Relaxed structures: amorphous Ge43Te36Se21

A learned potential made each cell by melting and quenching, and DFT then relaxed it at 0 K.

A cell of the glass, with its volume free (43 Ge, 21 Se and 36 Te atoms), relaxed in r2SCAN+rVV10:
100
Lattice="14.6099 0 0 0 14.6099 0 0 0 14.6099" pbc="T T T"
Ge 12.13 2.648 0.236
Ge 7.8 0.278 0.255
Ge 1.618 3.87 0.351
Ge 13.422 11.7 0.388
Te 13.706 4.779 0.484
Ge 4.683 1.641 0.6
Ge 2.346 7.137 0.741
Ge 8.063 2.687 0.847
Te 4.911 10.773 0.874
Se 9.024 10.491 0.967
Ge 9.922 12.74 1.005
Ge 14.206 9.509 1.118
Se 7.132 7.324 1.372
Ge 5.043 5.603 1.863
Te 12.168 8.085 1.893
Ge 2.538 11.864 2.138
Ge 12.142 13.171 2.129
Se 8.072 13.649 2.265
Te 12.076 1.68 2.599
Ge 5.817 8.929 2.565
Se 1.52 9.508 2.554
Ge 1.93 1.191 2.674
Te 2.545 3.936 2.798
Te 4.484 0.217 2.888
Se 8.038 2.74 3.249
Ge 13.247 4.113 3.298
Ge 8.87 8.013 3.26
Se 11.054 5.215 3.646
Ge 6.558 4.578 3.654
Te 4.21 7.444 4.006
Te 11.075 11.475 3.958
Te 0.164 13.052 4.02
Se 7.303 9.895 4.143
Te 4.056 12.183 4.46
Ge 14.483 9.83 4.638
Te 14.339 6.995 4.808
Te 7.999 6.187 5.18
Se 5.017 3.74 5.486
Ge 11.875 6.332 5.622
Ge 12.746 12.517 5.634
Te 7.183 0.17 5.672
Ge 6.148 8.063 5.923
Ge 2.045 13.13 5.865
Te 2.193 9.498 6.018
Te 10.612 8.665 6.147
Te 2.521 1.046 6.339
Te 12.254 0.332 6.432
Ge 6.351 2.286 6.832
Te 13.692 3.632 7.058
Ge 4.904 5.794 7.213
Te 2.265 5.237 7.294
Ge 0.687 7.564 7.289
Se 8.359 3.451 7.433
Te 13.47 10.77 7.463
Ge 11.371 4.832 7.643
Ge 1.414 11.598 7.77
Te 9.017 11.989 7.879
Se 5.005 12.137 7.939
Ge 6.905 13.454 7.865
Ge 10.448 14.187 8.126
Ge 6.326 9.962 8.428
Se 4.232 8.63 8.62
Ge 10.62 8.029 8.703
Ge 1.61 0.931 8.792
Ge 9.202 1.658 8.788
Ge 5.249 2.176 9.073
Se 12.32 6.496 9.2
Ge 14.428 2.58 9.317
Ge 2.797 10.351 9.482
Te 8.237 7.408 9.718
Te 5.293 4.693 9.756
Te 0.715 13.371 9.773
Te 7.128 0.504 10.057
Ge 2.415 5.624 10.059
Se 11.132 9.874 10.115
Se 3.53 1.061 10.233
Te 11.512 13.685 10.395
Te 10.546 3.105 10.464
Te 0.875 9.043 10.646
Ge 12.564 1.445 10.676
Se 0.623 4.121 10.915
Ge 6.024 10.088 10.991
Ge 9.251 9.141 11.411
Te 3.965 11.73 11.433
Se 7.97 11.031 12.062
Te 5.478 7.856 12.359
Ge 1.891 9.959 12.865
Te 13.279 0.988 13.184
Se 9.921 7.665 13.165
Se 12.121 10.74 13.206
Te 2.903 5.409 13.312
Te 0.949 12.319 13.608
Se 9.516 13.968 13.552
Se 5.747 0.057 13.69
Se 0.393 8.133 13.946
Ge 3.763 8.801 14.048
Te 6.065 3.932 14.337
Te 9.981 4.029 14.309
Te 2.133 1.342 14.376
Ge 10.838 9.316 14.597

A cell of the glass, with its volume free (43 Ge, 21 Se and 36 Te atoms), relaxed in r2SCAN+rVV10:
100
Lattice="14.4014 0 0 0 14.4014 0 0 0 14.4014" pbc="T T T"
Te 7.419 6.323 0.121
Se 8.451 14.036 0.086
Ge 7.538 3.731 0.217
Ge 11.73 12.488 0.248
Ge 0.657 14.312 0.227
Ge 14.259 3.505 0.331
Te 3.295 9.467 0.288
Te 11.903 8.04 0.351
Ge 10.993 0.53 0.484
Ge 0.518 9.489 0.763
Ge 7.053 12.101 0.778
Te 5.527 2.204 0.901
Se 2.615 13.383 1.408
Te 8.37 9.991 1.609
Ge 11.234 5.823 1.691
Se 9.279 3.132 1.776
Te 13.459 0.748 2.208
Ge 7.543 0.941 2.396
Te 11.811 11.071 2.414
Ge 1.261 11.507 2.408
Ge 0.566 7.595 2.649
Te 5.776 13.14 2.785
Ge 6.361 8.521 2.854
Te 13.559 5.32 3.146
Se 2.42 3.606 3.249
Ge 13.654 12.688 3.296
Te 9.754 14.154 3.374
Te 3.137 7.197 3.539
Se 10.367 7.528 3.51
Ge 8.56 4.193 3.882
Ge 8.078 6.744 3.927
Ge 1.749 1.426 4.085
Ge 7.946 11.87 4.23
Se 6.98 2.416 4.543
Te 2.787 10.996 4.481
Te 13.789 8.936 4.665
Se 6.18 9.939 4.999
Ge 2.742 5.101 5.065
Ge 12.2 6.634 5.16
Te 4.191 0.76 5.301
Ge 10.977 1.262 5.493
Te 10.604 4.021 5.481
Te 10.068 10.393 5.713
Te 12.986 12.621 5.812
Ge 1.668 8.316 6.079
Ge 2.675 13.094 6.056
Ge 8.452 1.199 6.152
Te 0.297 2.13 6.235
Se 4.79 4.696 6.369
Se 7.969 6.774 6.351
Ge 7.915 9.141 6.445
Te 7.15 13.322 6.532
Te 0.953 5.685 6.872
Ge 0.492 14.032 6.852
Ge 4.919 2.441 7.332
Se 3.847 11.948 7.758
Ge 9.335 12.058 7.832
Se 4.322 8.227 7.889
Se 0.62 9.484 8.197
Te 7.46 2.564 8.281
Ge 12.347 3.597 8.275
Se 11.705 8.19 8.342
Te 11.496 0.957 8.36
Te 7.638 10.106 8.793
Ge 3.856 5.966 8.941
Ge 14.031 7.355 9.186
Te 3.138 2.287 9.265
Ge 9.416 7.191 9.28
Ge 2.689 9.076 9.366
Te 0.307 13.733 9.405
Ge 2.748 12.863 9.644
Se 11.72 11.521 9.779
Te 10.422 4.649 10.041
Ge 9.594 1.544 10.232
Te 14.288 3.845 10.278
Te 6.377 5.88 10.436
Ge 11.557 9.264 10.496
Te 8.231 13.549 10.486
Te 4.294 0.278 10.766
Se 2.51 7.342 11.03
Se 2.792 10.871 10.986
Ge 6.035 3.214 11.099
Se 13.755 8.762 11.454
Ge 10.524 12.74 11.489
Se 9.83 8.147 11.575
Ge 12.404 4.848 11.724
Te 11.69 0.588 12.103
Ge 4.391 8.539 12.308
Se 8.226 2.888 12.461
Ge 6.884 0.444 12.699
Te 1.006 1.772 12.913
Ge 5.319 6.251 12.917
Ge 13.201 6.86 12.902
Te 5.729 11.952 12.949
Te 4.183 3.859 13.105
Se 10.324 11.153 13.232
Te 14.105 12.146 13.456
Ge 3.073 11.961 13.599
Se 11.934 3.726 13.774
Te 1.007 5.841 13.831

A cell of the glass, with its volume free (43 Ge, 21 Se and 36 Te atoms), relaxed in r2SCAN+rVV10:
100
Lattice="14.3421 0 0 0 14.3421 0 0 0 14.3421" pbc="T T T"
Se 9.158 0.703 0.174
Ge 11.502 8.899 0.548
Se 9.371 9.975 0.812
Te 13.121 1.47 0.879
Te 10.699 4.321 1.071
Ge 7.139 1.298 1.303
Ge 8.012 4.861 1.437
Ge 4.653 12.77 1.415
Te 3.776 6.236 1.485
Te 2.059 9.933 1.465
Ge 2.779 0.216 1.64
Ge 2.417 3.931 1.648
Ge 1.14 7.359 2.015
Te 11.622 12.39 2.313
Se 12.556 8.129 2.49
Te -0.001 4.399 2.627
Se 6.503 13.724 2.604
Ge 4.142 10.781 2.817
Se 3.466 2.15 2.937
Ge 10.372 2.278 2.891
Ge 13.338 14.221 2.947
Se 7.849 2.807 3.074
Te 6.187 9.223 3.058
Se 1.282 13.329 3.104
Ge 11.367 5.996 3.187
Te 8.748 6.791 3.303
Ge 7.224 11.231 4.63
Te 1.896 7.356 4.707
Te 9.785 10.001 4.753
Se 5.645 5.234 4.891
Ge 3.569 13.947 4.862
Se 10.756 3.522 5.104
Ge 0.587 5.037 5.099
Se 3.98 11.517 5.081
Ge 11.351 12.234 5.068
Te 9.114 14.086 5.085
Te 13.354 0.593 5.446
Ge 8.092 5.351 5.645
Te 13.968 10.764 5.575
Se 2.217 3.381 5.819
Te 11.754 7.037 5.991
Ge 10.908 1.364 6.131
Ge 5.132 7.407 6.101
Te 5.851 0.689 6.523
Ge 0.154 8.307 6.681
Ge 12.951 4.76 6.755
Se 2.139 13.977 6.894
Ge 4.966 3.793 6.984
Se 7.645 7.49 7.154
Ge 9.65 10.145 7.415
Te 7.16 11.098 7.55
Ge 8.06 13.767 7.67
Te 2.598 9.542 7.754
Ge 13.215 11.047 8.023
Ge 1.643 3.423 8.14
Se 4.373 6.135 8.129
Se 11.017 12.077 8.164
Ge 3.882 0.39 8.25
Ge 10.839 8.02 8.292
Te 7.335 3.632 8.397
Te 14.033 1.752 8.557
Te 10.458 1.413 8.718
Te 0.508 5.714 8.835
Ge 12.108 3.638 9.094
Ge 7.624 6.066 9.125
Se 3.502 2.518 9.404
Se 0.165 12.509 9.407
Te 13.094 8.818 9.461
Ge 2.931 7.579 9.657
Ge 2.271 11.322 9.666
Te 10.065 6.217 10.052
Te 4.302 12.973 10.128
Te 5.25 9.152 10.423
Te 7.508 0.172 11.013
Ge 13.046 0.879 11.071
Ge 6.308 6.884 11.142
Te 9.056 10.236 11.074
Ge 11.733 11.002 11.12
Ge 0.759 4.448 11.526
Ge 6.284 2.67 11.66
Te 4.409 5.204 11.776
Se 1.839 10.258 11.761
Te 12.579 3.435 11.948
Ge 9.541 1.769 12.102
Te 0.943 14.025 12.223
Te 8.388 4.179 12.329
Te 11.139 13.377 12.435
Ge 3.939 9.523 12.788
Te 0.579 6.74 12.96
Ge 8.995 8.707 13.146
Ge 8.398 12.938 13.108
Ge 3.189 7.011 13.308
Se 10.823 7.185 13.37
Se 6.995 7.456 13.404
Te 13.196 10.118 13.352
Te 5.627 11.586 13.626
Se 2.057 3.25 13.686
Te 5.287 2.129 14.133
Ge 13.185 12.8 14.177
Ge 1.202 1.123 14.309

A cell of the glass, with its volume free (43 Ge, 21 Se and 36 Te atoms), relaxed in r2SCAN+rVV10:
100
Lattice="14.3918 0 0 0 14.3918 0 0 0 14.3918" pbc="T T T"
Ge 13.461 9.812 0.026
Ge 13.447 7.297 0.22
Ge 8.029 9.142 0.236
Ge 2.444 12.484 0.29
Ge 5.487 6.315 0.489
Se 10.017 0.361 0.683
Te 13.475 2.756 1.027
Ge 3.201 3.131 0.959
Se 1.234 10.054 1.045
Ge 4.809 9.162 1.329
Te 11.879 11.11 1.691
Ge 11.146 2.038 1.927
Se 2.522 5.188 2.03
Ge 7.884 14.381 2.043
Se 9.804 4.003 2.146
Te 4.497 11.925 2.054
Te 1.041 13.82 2.254
Se 7.051 9.202 2.382
Se 13.161 6.768 2.6
Ge 10.965 8.161 2.801
Ge 7.254 3.242 2.904
Te 4.171 1.877 3.068
Ge 0.407 11.32 3.099
Se 6.203 5.551 3.246
Se 3.507 8.419 3.494
Te 9.02 12.29 3.561
Ge 4.125 4.46 3.687
Ge 2.836 10.772 3.811
Se 9.29 6.663 3.925
Se 11.536 0.984 4.009
Ge 14.384 8.455 4.049
Te 0.632 2.789 4.569
Ge 10.284 4.563 4.567
Ge 8.566 0.738 4.806
Ge 6.335 12.044 4.965
Ge 1.557 0.188 5.072
Ge 12.398 2.982 5.065
Te 12.019 9.412 5.071
Te 8.177 3.382 5.628
Te 8.217 8.829 5.708
Te 13.777 13.08 5.712
Te 5.949 0.252 5.866
Te 0.015 6.374 5.913
Ge 4.631 8.445 5.862
Ge 10.153 12.218 6.148
Te 3.647 4.54 6.276
Te 3.823 11.033 6.253
Ge 2.561 6.974 6.763
Se 9.741 0.149 6.916
Ge 0.958 3.443 7.236
Ge 12.514 7.828 7.203
Te 7.765 11.242 7.214
Se 10.846 6.02 7.287
Te 12.456 2.656 7.685
Ge 13.632 0.213 7.804
Ge 8.977 7.445 7.842
Te 1.738 0.932 8.077
Ge 7.408 14.186 8.154
Ge 9.021 3.84 8.591
Te 7.115 5.799 8.607
Te 1.162 10.472 8.767
Te 5.384 9.174 9.11
Te 2.236 6.354 9.287
Ge 12.642 9.244 9.411
Se 7.471 1.996 9.476
Te 9.751 9.25 9.542
Te 12.307 13.163 9.489
Ge 10.308 0.602 9.946
Ge 2.902 8.82 9.873
Te 4.854 12.97 9.979
Te 4.724 2.703 10.315
Ge 6.947 11.274 10.418
Se 13.043 7.226 10.714
Ge 12.346 3.447 11.044
Te 9.97 4.726 11.098
Se 9.006 13.173 11.144
Se 1.521 13.519 11.206
Ge 0.94 11.188 11.304
Ge 6.736 7.842 11.372
Te 2.165 3.414 11.498
Ge 5.441 0.451 11.661
Ge 10.789 7.365 11.685
Ge 6.329 4.465 11.783
Te 4.544 6.442 12.115
Se 11.261 1.464 12.172
Te 12.894 11.111 12.198
Te 2.428 9.31 12.391
Ge 7.776 0.285 12.588
Te 0.068 0.249 13.019
Te 6.174 10.087 12.951
Ge 13.072 4.392 13.34
Ge 9.225 2.251 13.416
Ge 2.202 1.749 13.459
Se 0.657 5.818 13.611
Se 4.122 0.336 13.741
Te 8.07 6.602 13.99
Se 11.464 6.087 14.069
Te 9.911 10.863 14.107
Te 5.694 3.602 14.368
Se 7.023 13.243 14.371

A cell of the glass, with its volume free (43 Ge, 21 Se and 36 Te atoms), relaxed in r2SCAN+rVV10:
100
Lattice="14.4788 0 0 0 14.4788 0 0 0 14.4788" pbc="T T T"
Ge 1.616 6.597 0.004
Te 13.603 3.409 0.236
Se 9.3 10.979 0.338
Ge 3.651 5.29 0.834
Ge 8.727 0.96 0.868
Ge 14.145 7.57 1.209
Te 13.05 13.705 1.228
Ge 10.552 8.932 1.351
Te 3.632 2.809 1.734
Ge 7.079 10.784 1.65
Ge 1.177 0.204 1.769
Ge 5.189 13.12 1.927
Te 10.313 2.893 2.147
Ge 10.094 12.516 2.149
Te 12.244 6.302 2.441
Ge 14.171 11.186 2.367
Se 4.099 10.931 2.567
Ge 12.282 1.121 2.801
Te 3.772 7.01 2.816
Se 0.701 8.845 2.927
Te 7.989 8.484 3.098
Te 0.009 2.397 3.211
Se 7.013 4.811 3.443
Te 11.708 10.648 3.541
Se 7.961 12.21 3.606
Se 4.047 14.311 3.893
Se 6.918 1.258 4.149
Ge 6.079 6.918 4.076
Ge 12.909 8.078 4.342
Ge 3.173 12.191 4.338
Ge 9.147 2.093 4.412
Te 0.609 12.184 4.714
Te 10.866 0.059 4.82
Ge 5.889 3.324 4.943
Ge 8.827 10.286 4.998
Te 3.336 3.77 5.093
Se 12.522 3.847 5.608
Te 10.571 7.402 5.929
Se 2.414 7.193 6.138
Ge 14.405 7.15 6.252
Ge 6.58 10.001 6.29
Ge 12.784 1.487 6.377
Te 3.954 10.819 6.521
Ge 0.869 0.534 6.557
Ge 9.057 3.328 6.562
Te 6.235 7.409 6.641
Ge 10.795 4.978 6.807
Se 14.043 9.537 6.925
Te 6.675 3.842 7.359
Te 7.913 14.131 7.453
Ge 2.955 3.128 7.634
Te 11 11.035 7.672
Te 3.893 0.739 7.936
Ge 9.471 1.625 8.278
Te 0.531 2.659 8.402
Ge 2.52 6.737 8.425
Se 11.741 0.989 8.532
Ge 5.122 12.481 8.487
Te 14.462 13.247 8.474
Ge 10.454 8.497 8.646
Ge 1.643 11.062 8.658
Ge 8.992 12.182 8.79
Ge 13.101 8.657 8.945
Te 7.013 10.386 8.939
Te 14.456 6.257 8.971
Se 3.809 4.839 9.103
Te 11.368 5.005 9.366
Se 3.54 8.421 9.796
Ge 1.899 0.231 9.944
Te 7.373 6.22 10.468
Te 3.404 12.219 10.504
Ge 8.579 2.155 10.557
Se 6.201 2.333 10.656
Te 14.454 10.198 10.772
Se 9.959 12.683 10.899
Ge 9.319 4.555 10.992
Ge 1.848 8.443 11.513
Se 10.184 9.181 11.47
Ge 12.031 1.013 11.556
Ge 8.946 0.071 11.947
Ge 12.049 7.52 11.911
Te 12.88 3.563 11.973
Te 0.865 6.087 12.012
Ge 8.149 8.1 12.119
Te 2.357 2.599 12.299
Se 14.092 14.43 12.254
Se 6.298 9.53 12.369
Ge 6.21 1.657 12.96
Se 6.909 13.851 12.951
Te 10.676 5.379 13.211
Te 5.108 5.663 13.233
Se 10.575 0.308 13.658
Ge 3.988 1.543 13.938
Ge 0.642 1.369 13.961
Te 2.686 9.071 13.959
Te 12.77 9.177 14.094
Se 7.756 2.931 14.195
Ge 5.423 8.172 14.309
Te 3.388 13.529 14.338
Te 8.651 7.031 14.426

A cell of the glass, with its volume free (43 Ge, 21 Se and 36 Te atoms), relaxed in r2SCAN+rVV10:
100
Lattice="14.521 0 0 0 14.521 0 0 0 14.521" pbc="T T T"
Te 0.642 10.969 0.134
Se 6.548 2.383 0.441
Te 10.651 10.87 0.372
Te 6.621 6.394 0.475
Ge 12.578 2.525 0.689
Te 9.941 4.035 0.67
Ge 3.261 10.049 0.82
Te 3.533 12.769 1.035
Se 12.941 5.92 1.327
Ge 8.831 1.617 1.483
Ge 6.001 12.369 1.612
Ge 13.263 8.252 1.728
Se 14.464 0.858 1.848
Se 6.369 9.978 1.886
Ge 0.823 5.703 1.971
Ge 13.088 13.426 1.997
Ge 9.431 12.234 2.446
Ge 6.387 3.903 2.476
Se 0.899 8.048 2.741
Se 11.016 14.17 3.057
Te 4.092 6.493 3.152
Te 4.226 2.447 3.345
Ge 10.228 4.287 3.252
Te 7.009 13.81 3.51
Te 14.111 11.636 3.629
Se 12.224 3.158 3.743
Ge 12.36 9.619 3.724
Se 10.137 6.48 4.201
Te 8.274 2.829 4.256
Se 3.269 10.137 4.266
Te 10.066 10.625 4.535
Ge 3.579 4.526 4.807
Te 2.783 13.97 4.766
Ge 12.845 6.21 4.907
Te 1.011 4.327 5.049
Ge 4.283 8.164 5.109
Ge 5.161 0.582 5.174
Te 6.886 8.629 5.199
Ge 7.824 5.874 5.287
Ge 11.68 13.074 5.374
Te 13.803 0.726 5.595
Te 13.322 8.661 5.972
Ge 3.341 11.782 5.97
Ge 11.696 2.418 6.181
Se 9.711 14.401 6.513
Se 5.591 11.918 6.971
Te 4.844 4.784 7.076
Ge 3.729 7.141 7.317
Te 12.607 4.999 7.405
Ge 10.396 8.229 7.362
Ge 6.663 9.764 7.548
Ge 0.688 4.931 7.572
Te 1.45 11.244 7.687
Te 8.468 6.189 7.892
Ge 13.877 14.424 8.051
Se 1.536 7.093 8.217
Ge 9.606 3.744 8.316
Te 12.491 12.171 8.317
Te 4.032 0.124 8.486
Ge 10.758 14.148 8.604
Te 8.933 10.15 8.684
Ge 1.617 13.66 8.813
Se 12.336 1.393 9.112
Te 4.899 8.582 9.111
Te 1.451 3.065 9.233
Ge 4.289 11.859 9.249
Te 7.217 2.905 9.279
Ge 6.869 14.308 9.715
Te 11.651 8.384 9.811
Se 6.412 11.864 10.547
Te 10.659 4.304 10.844
Te 9.395 14.167 10.796
Se 0.827 9.423 10.949
Se 13.986 6.073 11.129
Se 7.686 7.277 11.115
Ge 10.059 6.861 11.182
Ge 3.938 1.729 11.342
Te 2.1 13.308 11.391
Ge 8.502 2.433 11.573
Ge 0.725 4.117 11.556
Te 4.927 4.391 11.555
Se 6.123 0.671 11.963
Se 12.825 12.577 12.009
Ge 0.428 11.426 12.131
Te 13.712 2.219 12.522
Ge 5.084 12.673 12.581
Ge 0.181 7.77 12.744
Te 4.445 9.749 12.831
Ge 2.731 4.388 12.972
Ge 7.179 4.237 13.346
Ge 8.016 7.861 13.394
Se 10.365 7.393 13.525
Ge 0.754 0.446 13.897
Te 10.846 0.71 13.94
Ge 12.999 9.36 14.012
Ge 6.763 9.978 14.035
Se 7.303 12.392 13.995
Te 2.964 2.033 14.168
Te 2.308 6.632 14.199
Ge 12.08 12.933 14.266
